Relaxed surfaces of Ba4PdO6 (R-3c)

Miller indices refer to the conventional cell with roughly a = 10.3 Å, c = 12.8 Å. A slab's termination, or an adsorbate's site, needn't be the most stable one. Unless it was free, the lattice is the bulk crystal's, which may come from another functional.

A (11-20) slab (16 Ba, 24 O and 4 Pd atoms), relaxed in r2SCAN:
44
Lattice="7.2655 0 0 0.1414 10.3238 0 0 0 24.6937" pbc="T T F"
Ba 1.154 0.681 8.08
Ba 2.549 4.481 8.08
O 0.614 6.22 8.157
O 3.231 9.266 8.157
Ba 5.555 7.743 8.49
O 3.153 1.831 8.862
O 0.55 3.331 8.862
O 5.21 5.198 9.155
O 5.901 10.288 9.155
Ba 5.484 2.581 9.495
Pd 3.722 0.004 9.789
Pd 7.247 5.158 9.789
Ba 1.922 7.743 9.753
O 1.965 5.199 10.458
O 1.88 10.287 10.458
O 6.869 6.935 10.774
O 4.242 8.551 10.774
Ba 1.852 2.581 11.286
O 4.309 1.116 11.454
O 6.66 4.046 11.454
Ba 4.545 5.808 11.691
Ba 6.565 9.678 11.691
Ba 0.912 5.808 13.003
Ba 2.933 9.678 13.003
O 0.676 1.116 13.24
O 3.027 4.046 13.24
Ba 5.484 2.581 13.407
O 3.236 6.935 13.92
O 0.609 8.551 13.92
O 5.598 5.199 14.236
O 5.513 10.287 14.236
Pd 0.089 0.004 14.905
Pd 3.615 5.158 14.905
Ba 5.555 7.743 14.941
Ba 1.852 2.581 15.198
O 1.577 5.198 15.539
O 2.268 10.288 15.539
O 6.786 1.831 15.832
O 4.183 3.331 15.832
Ba 1.922 7.743 16.204
O 4.247 6.22 16.537
O 6.864 9.266 16.537
Ba 4.787 0.681 16.613
Ba 6.182 4.481 16.613

A (12-32) slab (32 Ba, 48 O and 8 Pd atoms), relaxed in r2SCAN:
88
Lattice="10.3248 0 0 0.0995 12.5429 0 0 0 27.6444" pbc="T T F"
Ba 7.946 3.526 7.419
O 9.167 5.544 8.239
O 10.083 2.701 8.251
Ba 0.638 7.284 8.318
Ba 2.12 2.211 8.382
O 1.718 4.839 8.382
O 6.219 2.303 8.512
O 1.052 12.29 8.956
Ba 6.269 12.52 9.055
O 8.67 11.444 9.279
Pd 10.349 4.331 9.433
Pd 0.086 10.542 9.521
O 1.912 9.348 9.619
O 9.425 8.795 9.924
Ba 4.571 8.494 10.065
Ba 7.954 6.443 10.322
Ba 9.568 1.163 10.365
O 8.625 3.785 10.401
O 5.335 5.971 10.355
O 1.222 3.125 10.642
Ba 2.866 5.208 10.65
O 0.337 5.98 10.675
Ba 2.765 11.623 10.67
O 4.249 1.131 10.848
Ba 6.065 3.195 10.977
O 5.239 10.849 11.048
O 7.021 0.547 11.358
O 0.255 11.017 11.414
Ba 7.883 10.358 11.608
O 6.342 8.105 11.931
Ba 0.878 8.309 11.999
O 3.524 7.432 12.085
Pd 5.248 0.022 12.285
Pd 5.299 6.369 12.395
O 7.056 5.304 12.654
Ba 9.863 4.287 12.789
O 4.19 4.674 12.846
Ba 2.754 2.209 12.971
O 0.137 1.581 13.241
O 3.556 12.029 13.186
O 5.374 1.698 13.486
Ba 4.618 9.485 13.62
Ba 7.907 1.045 13.696
O 6.411 11.489 13.731
Ba 7.879 7.411 13.949
O 9.474 9.51 13.914
Ba 0.942 11.513 14.024
O 0.087 6.758 14.158
O 5.324 6.875 14.403
O 2.005 8.97 14.458
Ba 2.707 6.246 14.673
O 1.27 3.781 14.798
Ba 5.923 4.169 14.855
O 8.729 3.152 14.99
Pd 0.162 2.087 15.25
Pd 0.213 8.434 15.359
Ba 4.583 0.147 15.646
O 1.937 1.024 15.559
O 9.444 0.351 15.713
Ba 8.002 10.641 16.037
O 5.305 9.981 16.23
O 8.765 7.909 16.286
O 0.321 10.15 16.596
Ba 9.721 5.26 16.668
O 1.212 7.324 16.796
O 5.124 2.476 16.97
Ba 2.595 3.247 16.994
O 4.238 5.33 17.002
Ba 2.795 9.375 16.975
O 7.16 4.67 17.244
Ba 7.831 2.013 17.322
O 0.126 2.484 17.29
Ba 6.218 7.293 17.28
Ba 0.989 12.505 17.579
O 6.46 12.204 17.721
O 3.648 11.651 18.026
Pd 5.474 10.457 18.123
Pd 5.436 4.124 18.212
O 7.216 9.555 18.365
Ba 9.616 8.478 18.589
O 4.508 8.709 18.689
O 9.567 6.152 19.133
Ba 4.823 1.172 19.327
O 3.743 3.617 19.262
Ba 3.341 6.245 19.262
O 6.618 2.912 19.405
O 5.703 5.755 19.393
Ba 7.84 4.929 20.226

A (01-12) slab (16 Ba, 24 O and 4 Pd atoms), relaxed in r2SCAN with the first 16 atoms held:
44
Lattice="7.2655 0 0 0 10.2248 0 0 0 26.1238" pbc="T T F"
Ba 2.682 7.003 11.153
Ba 6.315 8.334 11.153
O 3.02 1.695 11.565
O 6.653 3.417 11.565
O 0.347 6.126 12.253
O 3.98 9.212 12.253
Ba 1.71 0 13.062
Ba 5.343 1.331 13.062
Ba 1.71 3.781 13.062
Ba 5.343 5.112 13.062
O 3.074 6.126 13.871
O 6.706 9.212 13.871
O 0.401 1.695 14.559
O 4.034 3.417 14.559
Ba 0.738 7.003 14.971
Ba 4.371 8.334 14.971
Ba 1.29 5.341 7.899
Ba 4.923 9.997 7.899
O 3.14 1.103 8.74
O 6.773 4.01 8.74
O 0.427 6.765 9.472
O 4.06 8.572 9.472
Ba 0.821 1.839 9.848
Ba 4.454 3.273 9.848
O 5.517 0.652 10.21
O 1.885 4.46 10.21
Pd 3.516 0.012 10.5
Pd 7.149 5.101 10.5
O 5.211 5.76 10.647
O 1.578 9.577 10.647
Pd 7.11 0.007 15.643
Pd 3.477 5.105 15.643
O 5.463 5.837 15.603
O 1.83 9.5 15.603
O 5.201 0.717 15.674
O 1.568 4.396 15.674
Ba 2.737 2.033 16.349
Ba 6.369 3.079 16.349
O 2.949 6.831 16.769
O 6.582 8.506 16.769
O 0.437 0.985 17.354
O 4.07 4.128 17.354
Ba 5.02 6.362 17.936
Ba 1.388 8.975 17.936
